Relaxed point defects in AlMg2Ge2P5 (C2221)

Each is one defect in a periodic cell, named by the atoms that it adds and removes. Nearby atoms may have rearranged, and its site needn't be the most stable one. Unless it was free, the lattice is the bulk crystal's, which may come from another functional.

Mg in place of one Ge atom (Al8Ge15Mg17P40, charge -2), relaxed in r2SCAN:
80
Lattice="0 0 11.4459 0 11.3062 5.723 -13.419 2.8265 0" pbc="T T T"
P -8.002 4.106 1.35
P -5.405 1.292 1.48
P -0.075 1.556 1.53
Al -6.671 2.826 2.83
Ge -4.044 5.643 2.844
Mg -9.351 5.689 2.839
Mg -12.135 2.836 2.857
Ge -1.394 2.758 2.906
P -2.682 7.032 4.137
P -2.765 1.383 4.213
P -5.453 4.365 4.202
P -0.011 4.051 4.303
P -10.709 4.219 4.421
P -7.973 7.189 4.361
P -10.744 9.882 4.452
Ge -9.37 2.824 5.717
Mg -4.137 2.843 5.713
Mg -1.305 5.649 5.725
Ge -12.042 5.652 5.72
Al -6.753 5.653 5.719
Mg -4.04 8.446 5.729
Ge -9.372 8.481 5.724
Ge -12.054 11.333 5.735
Al -6.715 11.273 5.723
Mg -1.309 11.341 5.767
P -10.708 7.084 7.022
P -10.715 12.759 7.007
P -0.012 1.596 7.133
P -7.963 4.113 7.082
P -7.99 9.783 7.1
P -5.414 1.299 7.224
P -2.767 4.279 7.231
P -5.44 6.954 7.215
P 0 7.249 7.151
P -2.714 9.899 7.298
Ge -1.393 2.892 8.527
Mg -12.089 2.836 8.571
Al -6.655 2.809 8.597
Mg -9.352 5.608 8.602
Ge -4.062 5.653 8.578
Mg -12.132 8.464 8.59
Al -6.682 8.47 8.597
Ge -1.374 8.475 8.587
Mg -9.381 11.307 8.582
Ge -4.05 11.298 8.595
P -2.671 1.401 9.84
P -0.081 4.095 9.91
P -2.726 7.058 9.874
P -5.421 4.347 9.969
P -5.441 10.01 9.953
P -13.415 12.526 10.018
P -10.639 4.107 10.077
P -8 7.187 10.088
P -7.988 12.833 10.06
P -10.705 9.849 10.158
Ge -9.347 2.794 11.376
Mg -4.018 2.82 11.441
Mg -12.022 5.649 11.438
Al -6.768 5.649 11.445
Mg -1.315 5.615 11.398
Mg -4.078 8.491 11.443
Ge -12.046 11.27 11.433
Al -6.735 11.332 11.445
Mg -1.309 11.303 11.437
Ge -9.341 8.501 11.512
P -10.738 12.727 12.715
P -10.636 7.187 12.803
P -7.939 9.829 12.821
P -5.428 6.953 12.927
P -0.004 7.211 12.873
P -2.68 4.248 13.04
P -2.69 9.907 13.011
Mg -12.081 8.459 14.314
Al -6.649 8.489 14.31
Ge -1.356 8.473 14.299
Mg -9.367 11.303 14.308
Ge -4.027 11.306 14.31
P -0.013 9.736 15.735
P -5.38 9.981 15.687
P -7.94 12.771 15.799

Mg in place of one Ge atom (Al8Ge15Mg17P40, charge -1, atomic moments summing to 0.5 μB), relaxed in r2SCAN:
80
Lattice="0 0 11.4459 0 11.3062 5.723 -13.419 2.8265 0" pbc="T T T"
P -7.988 4.098 1.345
P -5.402 1.292 1.477
P -0.13 1.519 1.571
Al -6.663 2.821 2.832
Ge -4.053 5.655 2.85
Mg -12.093 2.831 2.878
Ge -1.428 2.798 2.927
Mg -9.316 5.662 2.853
P -2.677 7.036 4.137
P -2.769 1.382 4.219
P -5.454 4.368 4.206
P -0.004 4.06 4.298
P -10.695 4.23 4.435
P -7.976 7.197 4.37
P -10.738 9.886 4.45
Ge -9.357 2.823 5.717
Mg -4.144 2.847 5.72
Ge -12.047 5.651 5.722
Al -6.748 5.663 5.721
Mg -1.305 5.654 5.722
Ge -9.377 8.486 5.73
Mg -4.017 8.464 5.721
Ge -12.049 11.328 5.734
Al -6.712 11.265 5.723
Mg -1.318 11.353 5.682
P -10.724 7.087 7.023
P -10.713 12.754 7.009
P -0.009 1.595 7.14
P -7.964 4.121 7.087
P -7.993 9.784 7.103
P -5.427 1.289 7.216
P -2.764 4.286 7.227
P -5.425 6.971 7.209
P -13.416 10.076 7.154
P -2.678 9.934 7.302
Ge -1.396 2.898 8.517
Mg -12.079 2.832 8.561
Al -6.652 2.812 8.593
Mg -9.368 5.606 8.592
Ge -4.054 5.665 8.572
Mg -12.153 8.448 8.606
Al -6.685 8.468 8.592
Ge -1.36 8.48 8.586
Mg -9.383 11.297 8.587
Ge -4.052 11.304 8.593
P -2.695 1.42 9.816
P -2.722 7.073 9.869
P -0.101 4.069 9.955
P -5.416 4.356 9.956
P -5.442 10.003 9.95
P -13.403 12.529 10.021
P -10.637 4.09 10.103
P -8.011 7.175 10.084
P -7.989 12.829 10.055
P -10.718 9.836 10.157
Ge -9.325 2.772 11.384
Mg -4.032 2.827 11.434
Mg -12.011 5.627 11.445
Al -6.765 5.644 11.437
Mg -1.329 5.637 11.403
Mg -4.078 8.492 11.445
Ge -12.033 11.274 11.436
Al -6.748 11.321 11.434
Mg -1.302 11.304 11.439
Ge -9.359 8.482 11.499
P -10.724 12.729 12.716
P -10.629 7.17 12.847
P -7.954 9.81 12.816
P -5.433 6.953 12.923
P -0.004 7.224 12.865
P -2.699 4.258 13.036
P -2.687 9.911 13.003
Mg -12.091 8.481 14.316
Al -6.653 8.484 14.307
Ge -1.361 8.475 14.29
Mg -9.36 11.301 14.305
Ge -4.037 11.299 14.296
P -0.004 9.725 15.727
P -5.379 9.977 15.683
P -7.928 12.763 15.794

Al in place of one P atom (Al9Ge16Mg16P39, charge -2), relaxed in r2SCAN:
80
Lattice="0 0 11.4459 0 11.3062 5.723 -13.419 2.8265 0" pbc="T T T"
P -0.066 1.536 1.406
P -7.992 4.139 1.352
P -5.419 1.295 1.47
Al -6.658 2.843 2.824
Ge -1.378 2.796 2.834
Ge -4.037 5.663 2.835
Mg -12.142 2.857 2.876
Mg -9.331 5.631 2.943
Mg -12.226 8.523 3.089
P -2.712 1.372 4.125
P -2.662 7.055 4.098
P -5.422 4.366 4.205
P -0.106 4.005 4.378
P -7.948 7.197 4.385
P -10.716 4.191 4.458
P -10.727 9.905 4.491
Mg -4.055 2.844 5.683
Ge -12.059 5.618 5.734
Al -6.725 5.661 5.734
Mg -1.356 5.68 5.745
Ge -9.366 8.479 5.738
Mg -4.038 8.468 5.676
Al -6.758 11.309 5.707
Mg -1.36 11.282 5.699
Ge -9.369 2.811 5.752
Ge -12.039 11.33 5.783
P -10.738 7.081 7.011
P -10.723 12.808 7.036
P -0.007 1.526 7.14
P -7.999 4.154 7.103
P -7.982 9.793 7.099
P -5.432 1.366 7.197
P -5.375 6.955 7.2
P -13.411 10.047 7.179
P -2.735 4.272 7.275
P -2.696 9.869 7.293
Ge -1.388 2.811 8.527
Mg -12.11 2.762 8.576
Al -6.681 2.849 8.59
Ge -4.041 5.645 8.609
Mg -9.379 5.665 8.619
Mg -12.106 8.445 8.632
Al -6.636 8.475 8.562
Ge -1.362 8.455 8.603
Ge -4.047 11.281 8.557
Mg -9.341 11.364 8.557
P -2.714 1.387 9.837
P -2.658 7.007 9.913
P -5.413 10.012 9.946
P -0.017 3.966 9.971
P -5.436 4.358 9.975
P -7.961 7.213 10.035
P -13.41 12.513 10.032
P -10.754 4.167 10.108
P -10.661 9.901 10.075
P -7.972 12.864 10.065
Ge -9.383 2.848 11.414
Mg -4.046 2.826 11.43
Al -6.777 5.685 11.43
Mg -4.054 8.479 11.435
Ge -12 11.24 11.419
Al -6.724 11.343 11.436
Mg -1.335 11.284 11.417
Ge -12.043 5.631 11.467
Mg -1.198 5.583 11.455
Ge -9.349 8.499 11.453
P -10.716 12.69 12.734
Al -10.804 7.175 12.839
P -7.924 9.826 12.779
P -5.43 6.965 12.922
P -13.354 10.021 12.901
P -2.687 4.261 13.002
P -2.741 9.953 13.002
Ge -1.348 8.507 14.232
Al -6.666 8.502 14.29
Mg -9.353 11.252 14.291
Ge -4.088 11.337 14.274
P -5.422 10.019 15.669
P -0.009 9.695 15.758
P -8.005 12.825 15.783

Al in place of one P atom (Al9Ge16Mg16P39, charge -1, atomic moments summing to 0.3 μB), relaxed in r2SCAN:
80
Lattice="0 0 11.4459 0 11.3062 5.723 -13.419 2.8265 0" pbc="T T T"
P -0.068 1.535 1.398
P -8.031 4.172 1.365
P -5.431 1.309 1.471
Ge -1.382 2.797 2.832
Al -6.677 2.855 2.83
Ge -4.045 5.654 2.838
Mg -12.148 2.843 2.863
Mg -9.339 5.633 3.032
Mg -12.181 8.501 3.106
P -2.708 1.375 4.125
P -2.676 7.038 4.115
P -5.431 4.365 4.208
P -0.097 4.005 4.367
P -7.94 7.212 4.391
P -10.75 4.174 4.474
P -10.701 9.909 4.489
Mg -4.057 2.84 5.681
Ge -12.065 5.628 5.747
Al -6.727 5.658 5.738
Ge -9.356 8.484 5.749
Mg -4.046 8.464 5.687
Al -6.753 11.313 5.706
Mg -1.361 11.269 5.702
Ge -9.368 2.812 5.751
Mg -1.351 5.668 5.75
Ge -12.04 11.326 5.764
P -10.732 7.086 7.015
P -10.729 12.794 7.023
P -7.991 4.141 7.104
P -7.975 9.798 7.103
P -5.404 1.338 7.2
P -0.015 1.549 7.154
P -5.382 6.949 7.205
P -13.412 10.057 7.167
P -2.734 4.266 7.276
P -2.71 9.879 7.293
Ge -1.405 2.813 8.539
Mg -12.117 2.771 8.564
Al -6.661 2.835 8.587
Ge -4.043 5.643 8.606
Mg -9.368 5.662 8.61
Mg -12.103 8.461 8.618
Al -6.626 8.483 8.563
Ge -1.367 8.465 8.592
Ge -4.054 11.297 8.559
Mg -9.346 11.354 8.562
P -2.71 1.382 9.85
P -2.671 7.023 9.893
P -5.407 10.017 9.948
P -0.038 4.001 9.96
P -5.435 4.357 9.972
P -7.951 7.208 10.031
P 0.001 9.691 10.028
P -10.756 4.169 10.096
P -10.675 9.9 10.097
P -7.981 12.861 10.067
Mg -4.052 2.825 11.43
Ge -9.39 2.854 11.418
Ge -12.091 5.612 11.407
Mg -1.254 5.609 11.441
Al -6.772 5.681 11.431
Ge -9.315 8.513 11.429
Mg -4.049 8.481 11.434
Ge -12.01 11.261 11.422
Al -6.717 11.346 11.432
Mg -1.324 11.295 11.421
P -10.716 12.699 12.735
Al -10.775 7.132 12.775
P -7.921 9.832 12.78
P -5.423 6.963 12.92
P -13.355 10.014 12.893
P -2.692 4.259 13.002
P -2.693 9.919 13.006
Al -6.656 8.503 14.285
Ge -1.345 8.466 14.268
Mg -9.337 11.275 14.295
Ge -4.055 11.311 14.286
P -0.007 9.695 15.743
P -5.416 10.013 15.67
P -7.999 12.839 15.793

Ge in place of one Mg atom (Al8Ge17Mg15P40, charge +2), relaxed in r2SCAN:
80
Lattice="0 0 11.4459 0 11.3062 5.723 -13.419 2.8265 0" pbc="T T T"
P 0 1.58 1.388
P -8.014 4.125 1.379
P -5.415 1.299 1.489
Ge -1.31 2.836 2.818
Ge -4.082 5.696 2.819
Mg -12.113 2.824 2.854
Al -6.672 2.817 2.854
Mg -9.353 5.638 2.9
P -2.674 1.439 4.098
P -2.716 7.026 4.124
P -5.398 4.345 4.197
P -0.006 4.069 4.289
P -10.756 4.201 4.446
P -7.972 7.172 4.367
P -10.718 9.862 4.43
Ge -9.384 2.799 5.712
Mg -4.052 2.829 5.71
Al -6.73 5.636 5.723
Ge -12.042 5.667 5.729
Mg -1.331 5.65 5.717
Ge -9.355 8.475 5.722
Mg -4.064 8.473 5.727
Mg -1.291 11.222 5.698
Ge -12.049 11.282 5.705
Al -6.761 11.318 5.715
P -10.72 7.092 7.012
P -10.76 12.749 6.983
P -7.996 4.106 7.077
P -0.003 7.224 7.15
P -7.987 9.783 7.087
P -5.412 1.301 7.198
P -13.41 4.491 7.222
P -5.401 6.946 7.239
P -2.711 4.277 7.313
P -2.675 9.858 7.333
Mg -9.361 11.321 8.549
Mg -12.12 2.824 8.578
Al -6.682 2.805 8.569
Ge -1.43 2.855 8.617
Mg -9.346 5.647 8.567
Ge -4.085 5.595 8.619
Mg -12.079 8.503 8.566
Al -6.661 8.486 8.583
Ge -1.308 8.464 8.614
Ge -4.028 11.305 8.571
P -2.681 1.364 9.892
P -5.403 10.008 9.943
P -5.464 4.323 9.973
P -2.675 6.984 9.967
P -0.003 9.726 10.044
P -10.755 4.243 10.137
P -0.045 4.162 10.091
P -7.994 7.181 10.062
P -10.699 9.861 10.135
P -7.999 12.82 10.061
Ge -9.393 2.845 11.44
Mg -4.09 2.788 11.403
Al -6.789 5.648 11.447
Ge -1.336 5.653 11.436
Ge -9.346 8.483 11.441
Ge -12.032 11.278 11.391
Al -6.748 11.303 11.437
Ge -12.016 5.675 11.495
Mg -4.088 8.513 11.482
Mg -1.292 11.384 11.463
P -10.758 12.714 12.738
P -10.689 7.102 12.755
P -0.049 7.13 12.801
P -7.989 9.787 12.816
P -2.667 4.322 12.904
P -5.458 6.974 12.913
P -2.685 9.942 12.993
Mg -12.077 8.447 14.327
Ge -1.435 8.446 14.266
Al -6.673 8.492 14.319
Mg -9.359 11.305 14.307
Ge -4.054 11.306 14.304
P -5.416 10.011 15.685
P -13.411 12.465 15.657
P -8.018 12.842 15.795

Al in place of one Mg atom (Al19Ge36Mg35P90, charge +1), relaxed in r2SCAN:
180
Lattice="13.419 8.4796 0 13.419 -8.4796 0 0 0 -17.1689" pbc="T T T"
Mg 9.342 -5.649 -17.153
Al 6.666 -2.829 -17.162
Mg 12.111 -2.822 -17.166
Ge 17.447 -2.848 -17.167
Ge 14.793 5.689 -17.136
P 16.086 -4.254 -15.876
P 2.716 -1.371 -15.869
P 16.099 1.45 -15.888
P 13.364 -6.979 -15.811
P 18.812 -1.539 -15.786
P 5.439 1.305 -15.792
P 18.829 4.135 -15.797
P 7.999 -1.525 -15.682
P 24.175 -1.33 -15.673
P 13.416 -1.233 -15.737
P 21.374 1.308 -15.698
P 7.993 4.135 -15.685
P 13.429 4.421 -15.747
P 10.719 -4.218 -15.604
P 10.729 1.444 -15.595
Ge 12.008 -5.69 -14.335
Mg 17.487 -5.655 -14.302
Ge 9.364 -2.825 -14.303
Mg 14.725 -2.828 -14.316
Al 20.163 -2.831 -14.311
Mg 1.32 -0.007 -14.303
Al 6.767 0.002 -14.303
Ge 12.047 0.002 -14.305
Mg 17.452 0.005 -14.305
Ge 22.768 0.031 -14.341
Ge 9.369 2.834 -14.317
Mg 14.729 2.822 -14.296
Al 20.154 2.836 -14.306
Ge 12.082 5.675 -14.334
Mg 17.482 5.654 -14.29
P 10.724 4.261 -13.06
P 10.731 -1.446 -13.02
P 21.429 -1.302 -12.968
P 24.126 1.375 -13.027
P 13.421 -4.466 -12.936
P 7.99 -4.13 -12.936
P 13.408 1.24 -12.871
P 8.004 1.535 -12.933
P 13.42 6.9 -12.879
P 18.843 -4.125 -12.815
P 5.433 -1.298 -12.817
P 18.837 1.525 -12.824
P 16.097 -1.441 -12.734
P 2.691 1.392 -12.74
P 16.112 4.212 -12.729
Ge 14.783 -5.661 -11.454
Mg 12.123 -2.852 -11.472
Ge 4.05 -0.002 -11.452
Al 20.088 -0.001 -11.462
Mg 12.093 2.849 -11.462
Mg 9.357 -5.648 -11.439
Al 6.66 -2.83 -11.439
Ge 17.462 -2.825 -11.448
Mg 9.367 -0.003 -11.443
Ge 14.78 0.001 -11.441
Mg 25.518 -0.003 -11.442
Al 6.664 2.827 -11.442
Ge 17.468 2.82 -11.437
Mg 9.362 5.66 -11.449
Ge 14.79 5.651 -11.445
P 16.094 -4.212 -10.167
P 2.686 -1.382 -10.163
P 16.109 1.434 -10.153
P 18.852 -1.527 -10.084
P 5.413 1.304 -10.074
P 18.837 4.126 -10.064
P 13.411 -6.89 -10.021
P 7.99 -1.525 -9.957
P 13.408 -1.241 -10.021
P 21.412 1.294 -9.962
P 8.001 4.128 -9.96
P 13.412 4.422 -10.02
P 10.732 -4.213 -9.876
P 24.141 -1.39 -9.871
P 10.726 1.445 -9.876
Ge 12.044 -5.655 -8.585
Mg 17.458 -5.651 -8.587
Ge 9.368 -2.826 -8.588
Mg 14.72 -2.824 -8.582
Al 20.178 -2.824 -8.587
Mg 1.303 0 -8.585
Al 6.746 0 -8.585
Ge 12.043 -0.001 -8.585
Mg 17.487 0 -8.585
Ge 22.786 -0.001 -8.585
Ge 9.369 2.825 -8.582
Mg 14.72 2.824 -8.588
Al 20.178 2.825 -8.583
Ge 12.044 5.653 -8.583
Mg 17.459 5.652 -8.582
P 10.725 -1.445 -7.294
P 24.139 1.389 -7.298
P 10.732 4.213 -7.292
P 8 -4.129 -7.209
P 21.412 -1.294 -7.207
P 7.99 1.525 -7.213
P 13.412 -4.422 -7.15
P 18.837 -4.124 -7.105
P 5.413 -1.303 -7.095
P 13.408 1.241 -7.149
P 18.852 1.527 -7.085
P 13.412 6.89 -7.148
P 16.109 -1.434 -7.016
P 2.685 1.383 -7.005
P 16.094 4.212 -7.003
Mg 9.362 -5.661 -5.72
Ge 14.79 -5.65 -5.724
Al 6.663 -2.828 -5.727
Mg 12.092 -2.849 -5.709
Ge 17.468 -2.82 -5.731
Ge 4.049 0.003 -5.716
Mg 9.367 0.003 -5.727
Ge 14.78 0 -5.728
Al 20.087 0 -5.707
Mg 25.517 0.003 -5.728
Al 6.66 2.829 -5.731
Ge 17.462 2.824 -5.721
Mg 12.124 2.852 -5.699
Mg 9.357 5.648 -5.73
Ge 14.784 5.662 -5.716
P 16.113 -4.212 -4.439
P 2.691 -1.392 -4.428
P 5.433 1.298 -4.352
P 16.097 1.441 -4.434
P 18.843 4.125 -4.353
P 13.419 -6.9 -4.291
P 18.836 -1.524 -4.345
P 13.407 -1.24 -4.299
P 8.005 -1.535 -4.237
P 21.429 1.3 -4.202
P 7.99 4.13 -4.234
P 13.42 4.467 -4.235
P 10.724 -4.261 -4.11
P 24.126 -1.375 -4.142
P 10.732 1.445 -4.15
Mg 17.482 -5.654 -2.879
Ge 9.368 -2.835 -2.852
Mg 14.728 -2.822 -2.874
Al 20.154 -2.837 -2.865
Mg 1.32 0.007 -2.867
Al 6.768 -0.002 -2.868
Ge 12.047 -0.003 -2.864
Mg 17.453 -0.005 -2.863
Ge 9.365 2.825 -2.867
Mg 14.725 2.829 -2.854
Al 20.164 2.83 -2.86
Mg 17.487 5.655 -2.867
Ge 12.081 -5.676 -2.835
Ge 22.769 -0.032 -2.829
Ge 12.008 5.689 -2.834
P 10.729 -1.444 -1.574
P 10.719 4.218 -1.566
P 7.992 -4.136 -1.485
P 21.375 -1.309 -1.473
P 24.174 1.329 -1.496
P 7.999 1.525 -1.488
P 13.43 -4.422 -1.424
P 18.829 -4.135 -1.372
P 5.44 -1.304 -1.378
P 13.417 1.233 -1.434
P 18.812 1.54 -1.383
P 13.365 6.978 -1.359
P 16.099 -1.45 -1.281
P 2.716 1.372 -1.3
P 16.086 4.254 -1.292
Ge 14.793 -5.688 -0.032
Ge 4.08 0 0
Mg 9.37 0 -0.001
Ge 14.783 0.001 0
Al 20.028 -0.001 -0.001
Al 25.498 -0.001 -0.001
Al 6.666 2.829 -0.007
Mg 12.11 2.821 -0.005
Ge 17.447 2.847 -0.002
Mg 9.343 5.648 -0.017

Ge in place of one Al atom (Al17Ge37Mg36P90, charge +1), relaxed in r2SCAN:
180
Lattice="13.419 8.4796 0 13.419 -8.4796 0 0 0 -17.1689" pbc="T T T"
Al 6.666 2.817 -17.166
Ge 17.464 2.818 -17.142
Mg 9.401 5.629 -17.134
P 16.13 -4.198 -15.875
P 2.705 -1.394 -15.884
P 16.103 1.429 -15.875
P 18.841 -1.497 -15.795
P 5.427 1.3 -15.792
P 18.848 4.124 -15.797
P 13.439 -6.88 -15.736
P 7.998 -1.529 -15.681
P 13.415 -1.238 -15.735
P 21.439 1.301 -15.717
P 8.001 4.12 -15.682
P 13.429 4.409 -15.745
P 10.726 -4.22 -15.592
P 24.179 -1.394 -15.599
P 10.729 1.436 -15.594
Ge 12.058 -5.654 -14.31
Mg 17.476 -5.658 -14.304
Ge 9.37 -2.829 -14.307
Mg 14.724 -2.827 -14.303
Al 20.212 -2.831 -14.305
Mg 1.324 -0.004 -14.308
Al 6.761 -0.002 -14.307
Ge 12.048 -0.002 -14.302
Mg 17.45 0.021 -14.279
Ge 22.805 -0.034 -14.317
Ge 9.378 2.82 -14.3
Mg 14.727 2.828 -14.297
Al 20.157 2.829 -14.301
Ge 12.071 5.64 -14.301
Mg 17.476 5.655 -14.299
P 10.726 -1.443 -13.018
P 24.128 1.392 -13.042
P 10.733 4.216 -13.019
P 13.419 -4.42 -12.874
P 7.995 -4.135 -12.94
P 21.421 -1.298 -12.936
P 13.419 1.235 -12.875
P 7.996 1.527 -12.935
P 13.426 6.891 -12.876
P 18.845 -4.113 -12.838
P 5.43 -1.3 -12.819
P 18.847 1.524 -12.816
P 16.111 -1.448 -12.729
P 2.697 1.386 -12.731
P 16.112 4.215 -12.731
Mg 25.518 0.001 -11.455
Al 6.664 2.829 -11.452
Mg 9.366 -5.651 -11.443
Ge 14.793 -5.656 -11.444
Al 6.662 -2.829 -11.445
Mg 12.109 -2.828 -11.442
Ge 17.475 -2.828 -11.443
Ge 4.055 -0.001 -11.442
Mg 9.366 0 -11.444
Ge 14.789 0.001 -11.445
Al 20.085 0 -11.439
Mg 12.113 2.827 -11.439
Ge 17.469 2.83 -11.44
Mg 9.375 5.65 -11.439
Ge 14.794 5.657 -11.44
P 16.117 -4.216 -10.158
P 2.696 -1.386 -10.154
P 16.116 1.435 -10.159
P 18.849 -1.528 -10.073
P 5.43 1.302 -10.074
P 18.848 4.123 -10.071
P 13.413 -6.892 -10.023
P 7.999 -1.531 -9.96
P 13.423 -1.238 -10.015
P 21.419 1.299 -9.961
P 7.996 4.127 -9.963
P 13.424 4.42 -10.012
P 10.727 -4.216 -9.87
P 24.149 -1.385 -9.871
P 10.729 1.437 -9.872
Ge 12.05 -5.656 -8.585
Mg 17.48 -5.655 -8.584
Ge 9.371 -2.827 -8.582
Mg 14.734 -2.827 -8.585
Al 20.183 -2.826 -8.585
Mg 1.306 0 -8.585
Al 6.763 0 -8.585
Ge 12.051 -0.001 -8.585
Mg 17.479 0 -8.584
Ge 22.791 0 -8.585
Ge 9.371 2.826 -8.587
Mg 14.735 2.827 -8.585
Al 20.182 2.826 -8.584
Ge 12.05 5.654 -8.583
Mg 17.48 5.654 -8.584
P 10.729 -1.438 -7.298
P 24.148 1.384 -7.298
P 10.726 4.215 -7.299
P 13.425 -4.421 -7.157
P 7.996 -4.128 -7.207
P 21.42 -1.301 -7.208
P 13.424 1.237 -7.155
P 7.999 1.53 -7.209
P 18.849 -4.123 -7.098
P 5.431 -1.302 -7.095
P 18.849 1.527 -7.095
P 13.413 6.891 -7.146
P 16.116 -1.436 -7.01
P 2.696 1.385 -7.015
P 16.117 4.216 -7.01
Mg 9.376 -5.651 -5.73
Ge 14.795 -5.658 -5.729
Al 6.664 -2.831 -5.717
Mg 12.112 -2.828 -5.731
Ge 17.469 -2.831 -5.729
Ge 4.055 0 -5.726
Mg 9.367 -0.001 -5.726
Ge 14.789 -0.001 -5.724
Al 20.085 -0.002 -5.729
Mg 25.518 -0.002 -5.714
Al 6.662 2.828 -5.724
Mg 12.109 2.827 -5.728
Ge 17.474 2.827 -5.725
Mg 9.366 5.65 -5.725
Ge 14.793 5.656 -5.725
P 16.113 -4.216 -4.438
P 18.846 -1.525 -4.353
P 2.698 -1.387 -4.438
P 16.111 1.446 -4.438
P 13.425 -6.892 -4.293
P 13.418 -1.236 -4.295
P 5.429 1.299 -4.35
P 18.845 4.113 -4.331
P 13.419 4.42 -4.296
P 7.996 -1.528 -4.235
P 21.421 1.297 -4.233
P 10.727 1.442 -4.15
P 7.994 4.134 -4.229
P 10.733 -4.216 -4.149
P 24.128 -1.393 -4.126
Mg 17.476 -5.656 -2.87
Ge 12.071 -5.642 -2.867
Ge 9.377 -2.821 -2.868
Mg 14.727 -2.828 -2.873
Al 20.157 -2.829 -2.869
Mg 1.324 0.004 -2.862
Al 6.761 0.001 -2.863
Ge 12.048 -0.001 -2.866
Mg 17.449 -0.023 -2.889
Ge 22.805 0.034 -2.851
Ge 9.369 2.827 -2.862
Mg 14.724 2.826 -2.866
Al 20.212 2.83 -2.865
Ge 12.058 5.651 -2.857
Mg 17.476 5.658 -2.864
P 10.729 -1.437 -1.575
P 24.178 1.394 -1.569
P 10.725 4.219 -1.576
P 8 -4.122 -1.487
P 21.438 -1.301 -1.452
P 7.998 1.528 -1.488
P 13.429 -4.409 -1.425
P 18.849 -4.124 -1.373
P 5.427 -1.3 -1.377
P 13.415 1.237 -1.434
P 18.842 1.496 -1.373
P 13.44 6.879 -1.434
P 16.103 -1.431 -1.292
P 2.704 1.394 -1.284
P 16.129 4.197 -1.294
Mg 9.401 -5.629 -0.035
Ge 14.806 -5.644 -0.001
Al 6.666 -2.819 -0.002
Mg 12.105 -2.826 -0.001
Ge 17.465 -2.82 -0.026
Ge 4.058 -0.001 0
Mg 9.368 -0.001 0
Ge 14.774 0 0
Ge 20.093 -0.001 0.001
Mg 25.564 -0.001 -0.001
Mg 12.105 2.825 0
Ge 14.807 5.644 0.002
